Relaxed structures: Fm-3m CoSi2(111) on R-3m Sb2Te2Se(0001)

4 cells of CoSi2(111) on 3 of Sb2Te2Se(0001), with [1-10] along [10-10]; the film is strained by −3.1% and −3.1% in the plane and +2.8% along its normal. The learned potential PET-MAD placed the film on the substrate, for up to three pairs of terminations. DFT then relaxed up to 6 Å on each side of the interface, with the rest of the substrate held and the rest of the film rigid, and the same atoms of each slab alone.

The interface (16 Co, 18 Sb, 9 Se, 32 Si and 18 Te atoms), relaxed in r2SCAN+rVV10:
93
Lattice="0 7.273 0 -6.2986 -3.6365 0 0 0 56" pbc="T T F"
Te -4.194 -0.001 7.355
Te -6.294 3.635 7.355
Te -2.095 3.635 7.355
Sb -6.295 1.214 9.079
Sb -2.096 1.213 9.079
Sb -4.195 4.85 9.079
Se -6.293 -1.21 10.875
Se -4.193 2.427 10.875
Se -2.094 6.063 10.875
Sb -4.199 0 12.669
Sb 0 0 12.669
Sb -2.099 3.636 12.669
Te -4.199 -2.424 14.403
Te -2.099 1.212 14.403
Te 0 4.849 14.403
Te -2.099 -1.212 17.512
Te -4.199 2.424 17.512
Te 0 2.424 17.512
Sb -4.199 0 19.247
Sb 0 0 19.247
Sb -2.099 3.636 19.247
Se -4.199 -2.424 21.028
Se -2.099 1.212 21.028
Se 0 4.849 21.028
Sb -2.099 -1.212 22.81
Sb -4.199 2.424 22.81
Sb 0 2.424 22.81
Te -4.199 0 24.544
Te 0 0 24.544
Te -2.099 3.636 24.544
Te -4.199 -2.424 27.653
Te -2.099 1.212 27.653
Te 0 4.849 27.653
Sb -2.099 -1.212 29.387
Sb -4.199 2.424 29.387
Sb 0 2.424 29.387
Se -6.295 -3.588 31.187
Se -4.185 -0.039 31.207
Se -2.127 3.624 31.156
Sb -4.224 -2.407 32.939
Sb -6.294 1.212 33.014
Sb -2.104 1.213 33.016
Te -6.293 -1.178 34.737
Te -2.078 6.057 34.75
Te -4.243 2.396 34.767
Si -1.475 -0.435 37.719
Si -4.614 1.4 37.721
Si -4.619 -2.236 37.776
Si -1.46 3.214 37.759
Co -3.576 -0.415 38.502
Co -0.431 1.372 38.503
Co -3.559 3.219 38.508
Co -0.409 5.028 38.493
Si -5.678 -0.437 39.349
Si -2.511 5.044 39.348
Si -2.525 1.394 39.353
Si -5.661 3.204 39.351
Si -3.571 -0.419 40.815
Si -0.421 1.39 40.814
Si -3.563 3.219 40.817
Si -0.415 5.032 40.81
Co -5.673 -0.428 41.661
Co -2.521 1.397 41.665
Co -5.664 3.211 41.663
Co -2.514 5.039 41.661
Si -4.615 -2.241 42.512
Si -1.466 -0.419 42.512
Si -4.62 1.39 42.511
Si -1.471 3.216 42.514
Si -5.666 -0.42 43.98
Si -2.516 1.399 43.98
Si -5.666 3.217 43.98
Si -2.516 5.035 43.98
Co -4.617 -2.238 44.819
Co -1.468 -0.419 44.819
Co -4.617 1.399 44.819
Co -1.468 3.217 44.819
Si -3.566 -0.419 45.654
Si -0.417 1.399 45.654
Si -3.566 3.217 45.654
Si -0.417 5.035 45.654
Si -4.616 -2.24 47.117
Si -1.467 -0.421 47.117
Si -4.616 1.397 47.117
Si -1.467 3.215 47.117
Co -3.567 -0.423 47.972
Co -0.418 1.395 47.972
Co -3.567 3.214 47.972
Co -0.418 5.032 47.972
Si -5.666 -0.42 48.645
Si -2.517 1.398 48.645
Si -5.666 3.217 48.645
Si -2.517 5.035 48.645

The strained slab of Fm-3m CoSi2(111) alone (16 Co and 32 Si atoms), relaxed in r2SCAN+rVV10:
48
Lattice="0 7.273 0 -6.2986 -3.6365 0 0 0 24" pbc="T T F"
Si -4.624 -2.245 6.493
Si -1.475 -0.427 6.493
Si -4.624 1.391 6.493
Si -1.475 3.209 6.493
Co -3.577 -0.431 7.239
Co -0.427 1.387 7.239
Co -3.577 3.206 7.239
Co -0.427 5.024 7.239
Si -5.676 -0.431 8.099
Si -2.527 1.387 8.099
Si -5.676 3.205 8.099
Si -2.527 5.024 8.099
Si -3.574 -0.426 9.557
Si -0.424 1.392 9.557
Si -3.574 3.211 9.557
Si -0.424 5.029 9.557
Co -5.673 -0.427 10.411
Co -2.524 1.391 10.411
Co -5.673 3.21 10.411
Co -2.524 5.028 10.411
Si -4.624 -2.246 11.264
Si -1.475 -0.427 11.264
Si -4.624 1.391 11.264
Si -1.475 3.209 11.264
Si -5.671 -0.424 12.73
Si -2.522 1.394 12.73
Si -5.671 3.213 12.73
Si -2.522 5.031 12.73
Co -4.622 -2.242 13.57
Co -1.473 -0.424 13.57
Co -4.622 1.395 13.57
Co -1.473 3.213 13.57
Si -3.572 -0.424 14.404
Si -0.422 1.395 14.404
Si -3.572 3.213 14.404
Si -0.422 5.031 14.404
Si -4.622 -2.244 15.867
Si -1.472 -0.426 15.867
Si -4.622 1.393 15.867
Si -1.472 3.211 15.867
Co -3.572 -0.427 16.722
Co -0.423 1.391 16.722
Co -3.572 3.209 16.722
Co -0.423 5.028 16.722
Si -5.672 -0.424 17.395
Si -2.523 1.394 17.395
Si -5.672 3.212 17.395
Si -2.523 5.031 17.395
